Relaxed structures from a DFT study of a vacancy of C next to a vacancy of C in SiC (P63mc)

They can include metastable forms and reference structures, such as a clean host or a free molecule. Learned potentials proposed many of the starting structures, and made any amorphous part.

A periodic cell (C198Si200, charge +1, net moment 1 μB), relaxed in DD-r2SCAN (15.1% exact exchange):
398
Lattice="15.3472 0 0 -7.6736 13.291 0 0 0 20.0951" pbc="T T T"
Si 6.14 5.326 0
Si 9.207 5.326 0
Si -4.606 7.988 0.001
Si 4.606 7.988 0.001
Si 7.673 7.997 0.006
Si -6.142 10.677 0.007
Si 6.142 10.677 0.007
C 3.116 0.001 1.872
C 12.23 0.001 1.872
C 1.511 2.536 1.852
C 13.835 2.536 1.852
C 4.61 2.656 1.882
C 7.673 2.66 1.884
C 10.737 2.656 1.882
C 0 5.27 1.875
C 3.05 5.276 1.885
C 6.138 5.323 1.886
C 9.208 5.323 1.886
C 12.297 5.276 1.885
C -4.605 7.981 1.888
C -1.53 7.954 1.882
C 1.529 7.954 1.882
C 4.604 7.981 1.888
C 7.673 8.002 1.893
C -3.063 10.626 1.884
C 0 10.621 1.884
C 3.062 10.626 1.884
C -6.156 10.7 1.9
C 6.156 10.7 1.9
C -1.524 13.288 1.881
C 1.524 13.288 1.881
Si -0.001 1.2 2.03
Si 3.076 1.758 2.491
Si 6.142 1.768 2.507
Si 9.204 1.769 2.507
Si 12.27 1.758 2.491
Si -1.502 4.334 2.489
Si 1.501 4.334 2.489
Si 4.605 4.423 2.506
Si 7.673 4.433 2.51
Si 10.742 4.423 2.506
Si -3.061 7.067 2.508
Si 0 7.053 2.506
Si 3.06 7.067 2.508
Si 6.141 7.097 2.513
Si 9.206 7.097 2.513
Si -1.531 9.729 2.51
Si 1.531 9.729 2.51
Si -4.604 9.765 2.518
Si 4.604 9.765 2.518
Si 7.673 9.781 2.525
Si -3.045 12.394 2.51
Si 0 12.395 2.51
Si 3.045 12.394 2.51
Si -6.079 12.483 2.572
Si 6.079 12.483 2.572
C 3.05 1.75 4.396
C 12.297 1.75 4.396
C 6.135 1.764 4.401
C 9.212 1.764 4.401
C -1.509 4.375 4.392
C 1.509 4.375 4.392
C 4.603 4.42 4.4
C 7.673 4.427 4.402
C 10.744 4.42 4.4
C -3.063 7.069 4.4
C 0 7.063 4.399
C 3.062 7.069 4.4
C 6.139 7.087 4.404
C 9.208 7.087 4.404
C -4.606 9.749 4.407
C -1.534 9.732 4.402
C 1.534 9.732 4.402
C 4.605 9.749 4.407
C 7.673 9.756 4.414
C -6.131 12.424 4.448
C -3.065 12.397 4.404
C 0 12.395 4.402
C 3.064 12.397 4.404
C 6.131 12.424 4.448
Si 4.607 2.657 5.028
Si 7.673 2.657 5.025
Si 10.739 2.657 5.028
Si 0 5.298 5.025
Si 3.071 5.295 5.022
Si 6.14 5.313 5.023
Si 9.207 5.313 5.023
Si 12.276 5.295 5.022
Si -1.532 7.96 5.023
Si 1.531 7.96 5.023
Si 4.603 7.966 5.025
Si 7.673 7.973 5.027
Si 10.743 7.966 5.025
Si -3.064 10.624 5.028
Si 0 10.622 5.024
Si 3.063 10.624 5.028
Si 6.14 10.625 5.048
Si 9.207 10.625 5.048
Si -1.53 13.283 5.027
Si 1.53 13.283 5.027
Si 0 -0.001 5.069
Si 1.576 2.652 5.078
Si 13.77 2.652 5.078
Si -4.582 13.281 5.05
Si 4.582 13.281 5.05
C 0 0.003 6.93
C 1.528 2.641 6.927
C 13.818 2.641 6.927
C 4.602 2.651 6.908
C 7.673 2.653 6.907
C 10.744 2.651 6.908
C 0 5.303 6.906
C 3.065 5.304 6.903
C 6.138 5.312 6.906
C 9.209 5.312 6.906
C 12.282 5.304 6.903
C -4.602 7.969 6.907
C -1.534 7.965 6.906
C 1.533 7.965 6.906
C 4.602 7.969 6.907
C 7.673 7.971 6.91
C -3.068 10.626 6.91
C 0 10.625 6.907
C 3.067 10.626 6.91
C 6.138 10.628 6.922
C 9.209 10.628 6.922
C -4.598 13.286 6.923
C -1.534 13.286 6.909
C 1.533 13.286 6.909
C 4.598 13.286 6.923
Si 4.612 0.881 7.547
Si 7.673 0.882 7.539
Si 10.735 0.881 7.547
Si 3.079 3.542 7.546
Si 6.141 3.542 7.538
Si 9.206 3.542 7.538
Si 12.267 3.542 7.546
Si -1.534 6.197 7.538
Si 1.534 6.197 7.538
Si 4.604 6.197 7.536
Si 7.673 6.198 7.538
Si 10.743 6.197 7.536
Si -3.067 8.853 7.538
Si 0 8.854 7.538
Si 3.067 8.854 7.538
Si 6.138 8.851 7.544
Si 9.209 8.851 7.544
Si -4.599 11.51 7.548
Si -1.533 11.513 7.54
Si 1.532 11.513 7.54
Si 4.598 11.51 7.548
Si 1.543 0.871 7.563
Si 13.804 0.871 7.563
Si 0 3.544 7.555
Si 7.673 11.505 7.551
C 1.536 0.881 9.438
C 4.606 0.884 9.431
C 7.673 0.884 9.426
C 10.74 0.884 9.431
C 13.811 0.881 9.438
C 0 3.539 9.432
C 3.069 3.54 9.428
C 6.139 3.542 9.425
C 9.208 3.542 9.425
C 12.277 3.54 9.428
C -1.535 6.198 9.424
C 1.534 6.198 9.424
C 4.603 6.199 9.424
C 7.673 6.2 9.426
C 10.744 6.199 9.424
C -3.069 8.856 9.426
C 0 8.856 9.426
C 3.068 8.856 9.426
C 6.138 8.856 9.43
C 9.209 8.856 9.43
C -4.603 11.514 9.432
C -1.534 11.515 9.427
C 1.534 11.515 9.427
C 4.602 11.514 9.432
C 7.673 11.515 9.433
Si 7.673 2.656 10.049
Si -3.07 5.316 10.049
Si 3.07 5.316 10.049
Si 6.139 5.315 10.049
Si 9.208 5.315 10.049
Si -1.535 7.971 10.049
Si 1.534 7.971 10.049
Si 0 10.629 10.05
Si 1.536 2.655 10.055
Si 4.608 2.655 10.051
Si 10.739 2.656 10.051
Si 13.81 2.655 10.055
Si 0 5.316 10.051
Si -4.603 7.971 10.051
Si 4.603 7.971 10.051
Si 7.673 7.971 10.053
Si -3.067 10.627 10.051
Si 3.067 10.627 10.051
Si 6.137 10.627 10.053
Si 9.21 10.627 10.053
Si -4.599 13.286 10.055
Si -1.532 13.287 10.05
Si 1.532 13.287 10.05
Si 4.599 13.286 10.055
Si 7.673 13.285 10.058
C 0 -0.001 11.933
C 6.14 -0.001 11.93
C 9.206 -0.001 11.93
C -1.536 2.659 11.931
C 1.536 2.659 11.931
C 4.606 2.659 11.93
C 7.673 2.659 11.93
C 10.741 2.659 11.93
C -3.071 5.317 11.93
C 0 5.317 11.929
C 3.07 5.317 11.93
C 6.139 5.317 11.931
C 9.208 5.317 11.931
C -4.605 7.974 11.933
C -1.535 7.973 11.931
C 1.535 7.973 11.931
C 4.604 7.974 11.933
C 7.673 7.974 11.934
C -6.139 10.631 11.933
C -3.069 10.63 11.932
C 0 10.63 11.931
C 3.068 10.63 11.932
C 6.138 10.631 11.933
C -4.602 13.289 11.932
C 4.601 13.289 11.932
Si 0 1.773 12.557
Si 3.072 1.772 12.558
Si 6.14 1.771 12.56
Si 9.207 1.771 12.56
Si 12.275 1.772 12.558
Si -1.536 4.433 12.557
Si 1.535 4.433 12.557
Si 4.605 4.431 12.56
Si 7.673 4.431 12.561
Si 10.741 4.431 12.56
Si -3.071 7.089 12.561
Si 0 7.089 12.56
Si 3.07 7.089 12.562
Si 6.139 7.089 12.564
Si 9.208 7.089 12.564
Si -4.604 9.746 12.563
Si -1.534 9.745 12.561
Si 1.534 9.745 12.561
Si 4.604 9.746 12.563
Si 7.673 9.746 12.564
Si -6.138 12.403 12.559
Si -3.066 12.402 12.558
Si 0 12.403 12.56
Si 3.065 12.402 12.558
Si 6.137 12.403 12.559
C 0 1.778 14.44
C 3.072 1.775 14.443
C 6.14 1.773 14.448
C 9.207 1.773 14.448
C 12.275 1.775 14.443
C -1.537 4.438 14.442
C 1.536 4.438 14.442
C 4.606 4.434 14.449
C 10.741 4.434 14.449
C 0 7.091 14.449
C -1.535 9.747 14.45
C 1.534 9.747 14.45
C -6.137 12.407 14.444
C -3.064 12.403 14.442
C 0 12.404 14.448
C 3.064 12.403 14.442
C 6.137 12.407 14.444
C 7.673 4.433 14.451
C -3.072 7.093 14.45
C 3.071 7.093 14.45
C 6.14 7.092 14.453
C 9.207 7.092 14.453
C -4.606 9.75 14.453
C 4.606 9.75 14.453
C 7.673 9.751 14.454
Si 0 0.004 15.056
Si 3.077 -0.001 15.056
Si 6.141 0 15.067
Si 9.206 0 15.067
Si 12.27 -0.001 15.056
Si -1.537 2.666 15.055
Si 1.536 2.666 15.055
Si 4.606 2.661 15.066
Si 7.673 2.661 15.07
Si 10.741 2.661 15.066
Si -3.072 5.321 15.068
Si 0 5.32 15.066
Si 3.071 5.321 15.068
Si 6.139 5.32 15.073
Si 9.207 5.32 15.073
Si -4.606 7.979 15.075
Si -1.535 7.976 15.071
Si 1.535 7.976 15.071
Si 4.606 7.979 15.075
Si 7.673 7.98 15.077
Si -6.141 10.639 15.074
Si -3.068 10.634 15.07
Si 0 10.633 15.07
Si 3.068 10.634 15.07
Si 6.14 10.639 15.074
C 0 0.015 16.933
C 3.083 -0.001 16.93
C 12.264 -0.001 16.93
C -1.54 2.671 16.931
C 1.539 2.671 16.931
C 4.608 2.663 16.95
C 10.739 2.663 16.95
C 0 5.319 16.95
C 6.142 0.001 16.951
C 9.205 0.001 16.951
C 7.673 2.663 16.954
C -3.073 5.324 16.952
C 3.072 5.324 16.952
C 6.14 5.324 16.958
C 9.207 5.324 16.958
C -4.608 7.983 16.961
C -1.535 7.976 16.955
C 1.535 7.976 16.955
C 4.607 7.983 16.961
C 7.673 7.986 16.964
C -6.143 10.647 16.962
C -3.068 10.635 16.954
C 0 10.633 16.954
C 3.067 10.635 16.954
C 6.142 10.647 16.962
Si 1.554 0.896 17.531
Si 13.793 0.896 17.531
Si 4.609 0.89 17.573
Si 7.673 0.89 17.579
Si 10.738 0.89 17.573
Si 0 3.543 17.565
Si 3.073 3.551 17.571
Si 6.14 3.55 17.582
Si 9.206 3.55 17.582
Si 12.273 3.551 17.571
Si -1.535 6.203 17.579
Si 1.535 6.203 17.579
Si 4.605 6.21 17.585
Si 7.673 6.213 17.587
Si 10.742 6.21 17.585
Si -3.069 8.864 17.583
Si 0 8.861 17.582
Si 3.068 8.864 17.583
Si 6.14 8.876 17.592
Si 9.206 8.876 17.592
Si -4.601 11.525 17.577
Si -1.533 11.521 17.581
Si 1.533 11.521 17.581
Si 4.6 11.525 17.577
Si 7.673 11.548 17.587
C 1.583 0.905 19.389
C 13.763 0.906 19.389
C 4.615 0.891 19.466
C 7.673 0.891 19.471
C 10.732 0.891 19.466
C 0 3.529 19.458
C 3.078 3.552 19.462
C 6.141 3.553 19.474
C 9.205 3.553 19.474
C 12.268 3.552 19.462
C -1.533 6.196 19.471
C 1.533 6.196 19.471
C 4.604 6.213 19.479
C 7.673 6.22 19.481
C 10.742 6.213 19.479
C -3.067 8.862 19.475
C 0 8.858 19.473
C 3.066 8.862 19.475
C 6.142 8.892 19.488
C 9.205 8.892 19.488
C -4.597 11.527 19.471
C -1.532 11.52 19.473
C 1.532 11.52 19.473
C 4.597 11.527 19.471
C 7.673 11.586 19.504
Si 0 0.134 20.007
Si 3.081 0.007 20.069
Si 6.144 0.001 20.089
Si 9.203 0.001 20.089
Si 12.266 0.007 20.069
Si 1.549 2.646 20.06
Si 13.798 2.646 20.06
Si 4.608 2.663 20.087
Si 7.673 2.663 20.091
Si 10.738 2.663 20.087
Si 0 5.299 20.082
Si 3.069 5.314 20.09
Si 12.278 5.314 20.09
Si -1.533 7.968 20.09
Si 1.532 7.968 20.09
Si -3.065 10.634 20.091
Si 0 10.629 20.092
Si 3.065 10.634 20.091

A periodic cell (C198Si200), relaxed in DD-r2SCAN (15.1% exact exchange):
398
Lattice="15.3472 0 0 -7.6736 13.291 0 0 0 20.0951" pbc="T T T"
Si 4.585 2.636 0.001
Si 1.524 2.658 0.003
Si 13.8 2.663 0
Si -0.006 5.316 0
Si 12.27 5.309 -0.002
Si -1.548 7.97 0.003
Si 10.729 7.961 0
Si -3.128 10.613 0.031
Si -0.022 10.624 0.007
Si 3.067 10.631 0.001
Si 9.049 10.599 0.025
Si 6.136 10.661 0
Si -4.647 13.262 0.021
Si -1.562 13.271 0.011
Si 1.522 13.278 0.001
C 12.27 0.012 1.879
C -0.032 0.087 1.88
C 4.593 2.643 1.886
C 7.663 2.633 1.882
C -1.549 2.686 1.883
C 1.534 2.676 1.887
C 10.733 2.653 1.88
C 0.002 5.325 1.885
C 3.081 5.326 1.881
C 6.148 5.289 1.868
C 9.195 5.286 1.87
C 12.274 5.309 1.883
C 10.727 7.933 1.88
C -1.544 7.972 1.888
C 1.553 7.979 1.881
C 4.664 7.986 1.864
C -3.149 10.605 1.914
C -0.011 10.623 1.89
C 3.111 10.627 1.883
C 6.249 10.679 1.852
C -4.648 13.262 1.903
C -1.562 13.268 1.895
C 1.527 13.277 1.885
Si 8.311 10.289 2.302
Si -0.015 1.815 2.514
Si 3.049 1.761 2.523
Si 6.125 1.75 2.516
Si 9.205 1.756 2.512
Si 12.277 1.778 2.511
Si -1.536 4.44 2.514
Si 1.54 4.443 2.514
Si 4.596 4.418 2.513
Si 7.672 4.394 2.509
Si 10.75 4.417 2.514
Si 6.147 7.039 2.489
Si 9.238 7.025 2.509
Si -3.072 7.069 2.518
Si 0.006 7.094 2.515
Si 3.095 7.096 2.512
Si -1.567 9.743 2.525
Si 1.556 9.751 2.512
Si 4.719 9.774 2.497
Si -3.111 12.38 2.533
Si -0.012 12.395 2.516
Si 3.079 12.403 2.508
Si 6.155 12.431 2.497
Si -4.712 9.683 2.624
Si -6.23 12.449 2.588
C 7.768 9.803 4.332
C 0.003 1.797 4.407
C 3.078 1.79 4.411
C 6.141 1.771 4.405
C 9.213 1.77 4.401
C 12.283 1.782 4.401
C -1.529 4.441 4.405
C 1.547 4.446 4.403
C 4.62 4.443 4.398
C 7.682 4.424 4.394
C 10.747 4.432 4.4
C -3.061 7.086 4.406
C 0.013 7.097 4.403
C 3.095 7.102 4.395
C 6.186 7.11 4.361
C 9.216 7.091 4.377
C -1.52 9.749 4.412
C 1.558 9.753 4.4
C 4.652 9.763 4.384
C -3.072 12.405 4.422
C 0.005 12.406 4.406
C 3.082 12.41 4.398
C 6.158 12.431 4.392
C -4.56 9.734 4.49
C -6.124 12.463 4.475
Si 0.006 0.029 5.046
Si 12.293 0.006 5.018
Si -1.531 2.67 5.027
Si 1.541 2.672 5.028
Si 4.613 2.668 5.026
Si 7.678 2.651 5.023
Si 10.748 2.658 5.023
Si -3.063 5.319 5.028
Si 0.008 5.326 5.025
Si 3.083 5.329 5.022
Si 6.161 5.326 5.011
Si 9.211 5.314 5.018
Si -4.583 7.976 5.046
Si -1.525 7.979 5.027
Si 1.552 7.984 5.02
Si 4.634 7.998 4.999
Si 7.714 8.046 4.965
Si 0.017 10.634 5.024
Si 3.103 10.638 5.009
Si 6.21 10.65 4.972
Si -1.532 13.289 5.029
Si 1.544 13.288 5.022
Si 3.081 0.025 5.054
Si -3.046 10.633 5.054
Si -6.105 10.662 5.052
C 0.003 0.017 6.926
C 3.087 0.016 6.933
C 6.148 0.005 6.914
C 9.217 0.002 6.906
C 12.287 0.008 6.904
C -1.531 2.667 6.912
C 1.543 2.669 6.912
C 4.614 2.668 6.91
C 7.68 2.662 6.906
C 10.748 2.662 6.907
C -3.065 5.319 6.911
C 0.007 5.323 6.909
C 3.08 5.325 6.904
C 6.151 5.33 6.893
C 9.215 5.323 6.899
C -4.598 7.967 6.923
C -1.527 7.978 6.911
C 1.548 7.979 6.903
C 4.626 7.982 6.887
C 7.691 7.995 6.873
C -3.051 10.642 6.933
C 0.014 10.636 6.909
C 3.089 10.636 6.896
C 6.166 10.644 6.882
C -6.117 10.651 6.935
Si 1.543 0.896 7.546
Si 4.618 0.896 7.548
Si 7.682 0.888 7.537
Si 10.751 0.888 7.534
Si 13.816 0.895 7.543
Si 9.213 3.548 7.533
Si 12.282 3.548 7.538
Si 0.006 3.551 7.539
Si 3.078 3.553 7.537
Si 6.148 3.554 7.531
Si -1.529 6.206 7.538
Si 1.543 6.208 7.534
Si 4.616 6.213 7.525
Si 7.684 6.223 7.517
Si 10.749 6.202 7.543
Si -3.061 8.865 7.544
Si 0.011 8.864 7.536
Si 3.086 8.866 7.524
Si 6.159 8.877 7.515
Si 9.218 8.873 7.536
Si -1.519 11.524 7.548
Si 1.55 11.52 7.531
Si 4.626 11.522 7.52
Si 7.687 11.53 7.539
Si -4.587 11.532 7.554
C 1.54 0.892 9.435
C 4.613 0.893 9.436
C 7.679 0.889 9.427
C 10.747 0.888 9.424
C 13.814 0.892 9.431
C 0.003 3.548 9.429
C 3.075 3.549 9.427
C 9.211 3.548 9.423
C 12.28 3.547 9.428
C 6.144 3.551 9.422
C -1.532 6.205 9.428
C 1.54 6.206 9.424
C 4.61 6.208 9.417
C 7.679 6.21 9.413
C 10.746 6.202 9.43
C -3.065 8.863 9.433
C 0.006 8.863 9.426
C 3.078 8.863 9.417
C 6.147 8.866 9.412
C 9.213 8.864 9.427
C -4.595 11.526 9.441
C -1.525 11.523 9.436
C 1.542 11.52 9.423
C 4.613 11.522 9.416
C 7.679 11.525 9.43
Si 0.003 0.005 10.05
Si 9.213 0.001 10.046
Si 12.281 0.001 10.044
Si -1.533 2.662 10.049
Si 1.539 2.663 10.05
Si 4.61 2.664 10.049
Si 7.677 2.661 10.045
Si 10.745 2.66 10.045
Si -3.067 5.318 10.049
Si 0.004 5.32 10.047
Si 3.075 5.321 10.044
Si 6.145 5.323 10.039
Si 9.209 5.32 10.043
Si -4.602 7.976 10.048
Si -1.53 7.977 10.049
Si 1.541 7.978 10.044
Si 4.612 7.979 10.037
Si 7.678 7.98 10.04
Si -6.134 10.638 10.048
Si 0.007 10.635 10.05
Si 3.078 10.635 10.039
Si 6.145 10.636 10.041
Si 3.076 0.006 10.055
Si 6.145 0.003 10.054
Si -3.063 10.636 10.054
C 0 0.002 11.933
C 3.07 0.001 11.938
C 6.139 -0.001 11.938
C 12.276 -0.001 11.929
C -1.536 2.661 11.931
C 1.536 2.661 11.933
C 4.604 2.659 11.934
C 7.672 2.657 11.93
C 10.741 2.658 11.93
C -3.07 5.317 11.932
C 0.001 5.318 11.932
C 3.071 5.318 11.93
C 6.139 5.317 11.926
C 9.206 5.316 11.928
C -4.605 7.974 11.932
C -1.534 7.976 11.934
C 1.536 7.976 11.929
C 4.605 7.975 11.924
C 7.672 7.974 11.927
C -6.139 10.633 11.933
C -3.069 10.633 11.938
C 0 10.632 11.934
C 3.069 10.632 11.926
C 6.138 10.632 11.927
C 1.533 13.29 11.931
Si -0.001 1.775 12.558
Si 3.068 1.772 12.564
Si 6.137 1.771 12.562
Si 9.207 1.77 12.558
Si 12.276 1.772 12.557
Si -1.535 4.431 12.56
Si 1.535 4.432 12.559
Si 4.604 4.43 12.558
Si 7.672 4.429 12.556
Si 10.741 4.43 12.557
Si -3.07 7.089 12.56
Si 0 7.09 12.56
Si 3.07 7.09 12.556
Si 6.137 7.088 12.553
Si 9.207 7.088 12.556
Si -4.605 9.747 12.561
Si -1.536 9.747 12.565
Si 1.534 9.747 12.559
Si 4.602 9.746 12.553
Si 7.672 9.746 12.555
Si -6.14 12.405 12.561
Si -3.071 12.404 12.566
Si -0.001 12.404 12.563
Si 3.068 12.404 12.557
Si 6.137 12.404 12.556
C -0.005 1.774 14.445
C 9.203 1.768 14.449
C 12.273 1.77 14.447
C -1.539 4.43 14.449
C 1.531 4.429 14.45
C 4.598 4.425 14.45
C 7.668 4.425 14.448
C 10.738 4.427 14.448
C -3.074 7.086 14.45
C 3.065 7.087 14.449
C 6.131 7.082 14.444
C 9.203 7.084 14.447
C 4.595 9.742 14.443
C 7.666 9.741 14.445
C 3.063 12.402 14.448
C 6.132 12.402 14.445
C 3.063 1.766 14.456
C 6.132 1.766 14.453
C -0.005 7.088 14.451
C -4.612 9.743 14.451
C -1.544 9.745 14.457
C 1.527 9.745 14.45
C -6.146 12.4 14.451
C -3.077 12.4 14.457
C -0.007 12.401 14.454
Si 15.34 0.003 15.062
Si 1.528 2.656 15.071
Si 4.596 2.651 15.073
Si 7.667 2.651 15.07
Si 10.738 2.654 15.068
Si 13.807 2.658 15.068
Si -0.005 5.315 15.071
Si 3.064 5.314 15.069
Si 6.132 5.31 15.065
Si 9.203 5.311 15.066
Si 12.273 5.314 15.069
Si -1.541 7.973 15.074
Si 1.529 7.973 15.071
Si 4.599 7.972 15.066
Si 7.665 7.969 15.059
Si 10.738 7.97 15.067
Si -3.082 10.629 15.081
Si -0.009 10.63 15.077
Si 3.061 10.63 15.068
Si 6.128 10.627 15.061
Si 9.199 10.627 15.069
Si -4.614 13.282 15.08
Si -1.543 13.285 15.078
Si 1.528 13.286 15.072
Si 4.598 13.288 15.067
C 15.335 0.007 16.937
C 7.66 7.96 16.945
C 6.121 10.624 16.941
C 4.594 13.288 16.95
C 4.591 2.645 16.958
C 7.663 2.646 16.955
C 1.525 2.656 16.955
C 10.734 2.652 16.952
C 13.803 2.658 16.952
C -0.008 5.314 16.955
C 3.062 5.311 16.954
C 6.129 5.304 16.953
C 9.2 5.306 16.953
C 12.269 5.312 16.954
C -1.546 7.971 16.959
C 1.527 7.971 16.956
C 4.599 7.97 16.956
C 10.734 7.965 16.952
C -3.094 10.626 16.97
C -0.016 10.628 16.963
C 3.057 10.628 16.952
C 9.185 10.619 16.953
C -4.622 13.275 16.968
C -1.551 13.28 16.964
C 1.523 13.283 16.956
Si 1.521 0.882 17.585
Si 4.585 0.87 17.594
Si 7.659 0.872 17.587
Si 10.732 0.879 17.582
Si 13.801 0.886 17.579
Si -0.009 3.542 17.584
Si 3.06 3.538 17.584
Si 6.127 3.527 17.58
Si 9.198 3.531 17.579
Si 12.268 3.54 17.581
Si -1.543 6.198 17.584
Si 1.527 6.199 17.583
Si 4.596 6.195 17.578
Si 7.663 6.188 17.566
Si 10.735 6.194 17.58
Si 9.193 8.842 17.568
Si -3.083 8.854 17.59
Si -0.01 8.856 17.587
Si 3.062 8.858 17.581
Si 6.135 8.857 17.572
Si -4.641 11.5 17.611
Si -1.558 11.507 17.599
Si 1.521 11.511 17.587
Si 4.591 11.516 17.579
Si 7.648 11.528 17.555
C 7.615 11.554 19.406
C 1.518 0.888 19.475
C 4.573 0.86 19.486
C 7.653 0.866 19.478
C 10.728 0.878 19.471
C 13.794 0.896 19.468
C -0.009 3.546 19.474
C 3.061 3.54 19.474
C 6.124 3.52 19.471
C 9.194 3.525 19.469
C 12.264 3.542 19.47
C -1.544 6.198 19.475
C 1.53 6.2 19.473
C 4.601 6.196 19.469
C 7.659 6.169 19.472
C 10.731 6.19 19.472
C -3.09 8.848 19.481
C 9.183 8.817 19.463
C -0.01 8.853 19.478
C 3.069 8.856 19.472
C 6.143 8.859 19.489
C -4.68 11.48 19.522
C -1.574 11.498 19.492
C 1.518 11.506 19.479
C 4.586 11.517 19.463
Si 7.662 7.933 20.027
Si 12.267 -0.001 20.091
Si 15.327 0.015 20.093
Si 7.66 2.636 20.093
Si 10.734 2.647 20.091
Si 3.064 5.312 20.091
Si 6.121 5.286 20.08
Si 9.206 5.29 20.081
Si 1.532 7.973 20.092
Si 4.604 7.971 20.082
